Relaxed structures from a DFT study of the fcc Rh(111) / Mo-terminated A15 Mo3Si(001) junction

They can include metastable forms and reference structures, such as a clean host or a free molecule. Learned potentials proposed many of the starting structures, and made any amorphous part.

One of the parted halves (Rh75), relaxed in r2SCAN with the first 30 atoms held:
75
Lattice="9.7288 0 0 0.1863 9.7252 0 0 0 33" pbc="T T F"
Rh 8.188 0.398 6.5
Rh 1.066 1.046 6.5
Rh 3.673 1.694 6.5
Rh 6.28 2.343 6.5
Rh 8.887 2.991 6.5
Rh 1.765 3.639 6.5
Rh 4.371 4.288 6.5
Rh 6.978 4.936 6.5
Rh 9.585 5.584 6.5
Rh 2.463 6.233 6.5
Rh 5.07 6.881 6.5
Rh 7.676 7.529 6.5
Rh 0.554 8.178 6.5
Rh 3.161 8.826 6.5
Rh 5.768 9.474 6.5
Rh 4.084 0.188 8.689
Rh 6.69 0.837 8.689
Rh 9.297 1.485 8.689
Rh 2.175 2.133 8.689
Rh 4.782 2.782 8.689
Rh 7.389 3.43 8.689
Rh 0.267 4.078 8.689
Rh 2.873 4.727 8.689
Rh 5.48 5.375 8.689
Rh 8.087 6.023 8.689
Rh 0.965 6.672 8.689
Rh 3.572 7.32 8.689
Rh 6.178 7.968 8.689
Rh 8.785 8.617 8.689
Rh 1.663 9.265 8.689
Rh 2.584 0.627 10.867
Rh 5.192 1.276 10.867
Rh 7.798 1.924 10.868
Rh 0.676 2.573 10.867
Rh 3.283 3.221 10.866
Rh 5.889 3.869 10.867
Rh 8.496 4.518 10.867
Rh 1.374 5.165 10.867
Rh 3.981 5.815 10.867
Rh 6.587 6.462 10.867
Rh 9.195 7.111 10.867
Rh 2.073 7.759 10.868
Rh 4.679 8.408 10.867
Rh 7.286 9.056 10.868
Rh 9.893 9.704 10.867
Rh 1.785 3.659 13.05
Rh 8.208 0.418 13.052
Rh 1.087 1.067 13.051
Rh 3.694 1.714 13.052
Rh 6.3 2.363 13.051
Rh 8.907 3.012 13.052
Rh 4.391 4.308 13.051
Rh 6.998 4.956 13.051
Rh 9.605 5.605 13.052
Rh 2.483 6.253 13.052
Rh 5.09 6.901 13.052
Rh 7.697 7.549 13.052
Rh 0.575 8.198 13.051
Rh 3.181 8.847 13.051
Rh 5.788 9.495 13.051
Rh 4.106 0.209 15.197
Rh 6.711 0.859 15.196
Rh 9.319 1.506 15.198
Rh 2.195 2.156 15.196
Rh 4.803 2.803 15.197
Rh 7.409 3.452 15.198
Rh 0.288 4.1 15.197
Rh 2.895 4.748 15.197
Rh 5.502 5.397 15.197
Rh 8.109 6.044 15.197
Rh 0.986 6.694 15.197
Rh 3.593 7.342 15.197
Rh 6.198 7.99 15.197
Rh 8.807 8.638 15.197
Rh 1.683 9.287 15.197

One of the parted halves (Rh75, net moment 14 μB), relaxed in r2SCAN with the first 30 atoms held:
75
Lattice="9.7288 0 0 0.1863 9.7252 0 0 0 33" pbc="T T F"
Rh 8.188 0.398 6.5
Rh 1.066 1.046 6.5
Rh 3.673 1.694 6.5
Rh 6.28 2.343 6.5
Rh 8.887 2.991 6.5
Rh 1.765 3.639 6.5
Rh 4.371 4.288 6.5
Rh 6.978 4.936 6.5
Rh 9.585 5.584 6.5
Rh 2.463 6.233 6.5
Rh 5.07 6.881 6.5
Rh 7.676 7.529 6.5
Rh 0.554 8.178 6.5
Rh 3.161 8.826 6.5
Rh 5.768 9.474 6.5
Rh 4.084 0.188 8.689
Rh 6.69 0.837 8.689
Rh 9.297 1.485 8.689
Rh 2.175 2.133 8.689
Rh 4.782 2.782 8.689
Rh 7.389 3.43 8.689
Rh 0.267 4.078 8.689
Rh 2.873 4.727 8.689
Rh 5.48 5.375 8.689
Rh 8.087 6.023 8.689
Rh 0.965 6.672 8.689
Rh 3.572 7.32 8.689
Rh 6.178 7.968 8.689
Rh 8.785 8.617 8.689
Rh 1.663 9.265 8.689
Rh 2.585 0.626 10.868
Rh 5.191 1.275 10.868
Rh 7.798 1.923 10.868
Rh 0.676 2.572 10.868
Rh 3.283 3.22 10.867
Rh 5.89 3.868 10.868
Rh 8.496 4.517 10.868
Rh 1.375 5.165 10.868
Rh 3.981 5.813 10.868
Rh 6.588 6.462 10.868
Rh 9.195 7.11 10.868
Rh 2.073 7.759 10.868
Rh 4.68 8.407 10.868
Rh 7.286 9.055 10.868
Rh 9.893 9.703 10.868
Rh 8.208 0.416 13.051
Rh 1.086 1.065 13.05
Rh 3.693 1.713 13.05
Rh 6.3 2.362 13.05
Rh 8.907 3.01 13.05
Rh 1.785 3.658 13.05
Rh 4.392 4.307 13.05
Rh 6.999 4.955 13.05
Rh 9.605 5.603 13.05
Rh 2.483 6.252 13.05
Rh 5.09 6.9 13.05
Rh 7.697 7.548 13.05
Rh 0.575 8.197 13.05
Rh 3.182 8.845 13.05
Rh 5.788 9.494 13.05
Rh 4.106 0.209 15.198
Rh 6.712 0.857 15.198
Rh 9.319 1.505 15.198
Rh 2.197 2.154 15.198
Rh 4.804 2.802 15.198
Rh 7.411 3.451 15.198
Rh 0.289 4.099 15.198
Rh 2.896 4.747 15.198
Rh 5.502 5.396 15.198
Rh 8.109 6.043 15.198
Rh 0.987 6.692 15.198
Rh 3.594 7.341 15.198
Rh 6.2 7.989 15.198
Rh 8.807 8.637 15.198
Rh 1.685 9.286 15.198

One of the parted halves (Mo52Si16), relaxed in r2SCAN with the first 32 atoms held:
68
Lattice="9.7288 0 0 0.1863 9.7252 0 0 0 33" pbc="T T F"
Si 2.587 1.105 22.268
Si 7.452 1.105 22.268
Mo 0.18 2.32 22.268
Mo 5.044 2.32 22.268
Mo 0.223 4.752 22.268
Mo 5.087 4.752 22.268
Si 2.68 5.967 22.268
Si 7.545 5.967 22.268
Mo 0.273 7.183 22.268
Mo 5.138 7.183 22.268
Mo 0.316 9.615 22.268
Mo 5.181 9.615 22.268
Mo 2.634 3.536 23.492
Mo 7.498 3.536 23.492
Mo 2.727 8.399 23.492
Mo 7.591 8.399 23.492
Mo 1.371 1.106 24.716
Mo 3.804 1.103 24.716
Mo 6.235 1.106 24.716
Mo 8.668 1.103 24.716
Si 0.202 3.536 24.716
Si 5.066 3.536 24.716
Mo 1.464 5.969 24.716
Mo 3.897 5.966 24.716
Mo 6.328 5.969 24.716
Mo 8.761 5.966 24.716
Si 0.295 8.399 24.716
Si 5.159 8.399 24.716
Mo 2.634 3.536 25.94
Mo 7.498 3.536 25.94
Mo 2.727 8.399 25.94
Mo 7.591 8.399 25.94
Mo 2.64 3.536 16.271
Mo 7.493 3.535 16.271
Mo 2.724 8.398 16.271
Mo 7.598 8.398 16.271
Si 2.588 1.104 17.23
Si 7.452 1.105 17.229
Si 2.681 5.967 17.229
Si 7.546 5.967 17.23
Mo 0.178 2.314 17.41
Mo 5.043 2.314 17.41
Mo 0.227 4.758 17.41
Mo 5.091 4.758 17.41
Mo 0.272 7.177 17.41
Mo 5.136 7.176 17.41
Mo 0.32 9.62 17.411
Mo 5.184 9.621 17.41
Mo 2.634 3.536 18.583
Mo 7.499 3.536 18.583
Mo 2.727 8.399 18.583
Mo 7.592 8.398 18.583
Mo 1.378 1.109 19.792
Mo 3.797 1.1 19.792
Mo 6.243 1.109 19.792
Mo 8.661 1.1 19.792
Si 0.202 3.536 19.808
Si 5.066 3.536 19.809
Mo 1.472 5.971 19.792
Mo 3.89 5.963 19.792
Mo 6.336 5.971 19.792
Mo 8.754 5.963 19.792
Si 0.295 8.398 19.81
Si 5.159 8.398 19.809
Mo 2.634 3.536 21.044
Mo 7.498 3.536 21.044
Mo 2.727 8.398 21.044
Mo 7.591 8.398 21.044
